Relaxed crystal structures

K2MoCl6 (I4/mmm), relaxed in r2SCAN+U:
{"group": "I4/mmm", "cell": {"a": 6.856, "c": 10.367}, "sites": [["K", "4d", 0, 0.5, 0.25], ["Mo", "2a", 0, 0, 0], ["Cl", "4e", 0, 0, 0.2351], ["Cl", "8h", 0.2451, 0.2451, 0]]}

Rb3Mo2Cl9 (P-3m1), relaxed in r2SCAN+U:
{"group": "P-3m1", "cell": {"a": 7.149, "c": 8.883}, "sites": [["Rb", "1a", 0, 0, 0], ["Rb", "2d", "1/3", "2/3", 0.6436], ["Mo", "2d", "1/3", "2/3", 0.1707], ["Cl", "3e", 0.5, 0, 0], ["Cl", "6i", 0.1723, 0.8277, 0.3207]]}

RuMoCl6 (R3), relaxed in r2SCAN+U:
{"group": "R3", "cell": {"a": 6.188, "c": 18.028}, "sites": [["Mo", "3a", 0, 0, 0.3333], ["Ru", "3a", 0, 0, 0.6665], ["Cl", "9b", 0.358, 0.0128, 0.0754], ["Cl", "9b", 0.9881, 0.6417, 0.9242]]}

OsMoCl8 (P2), relaxed in r2SCAN+U:
{"group": "P2", "cell": {"a": 6.286, "b": 7.076, "c": 6.184, "beta": 108.21}, "sites": [["Mo", "1a", 0, 0.985, 0], ["Os", "1b", 0, 0.2715, 0.5], ["Cl", "2e", 0.2203, 0.252, 0.2577], ["Cl", "2e", 0.7795, 0.0231, 0.2692], ["Cl", "2e", 0.748, 0.7639, 0.7851], ["Cl", "2e", 0.2294, 0.4871, 0.7153]]}
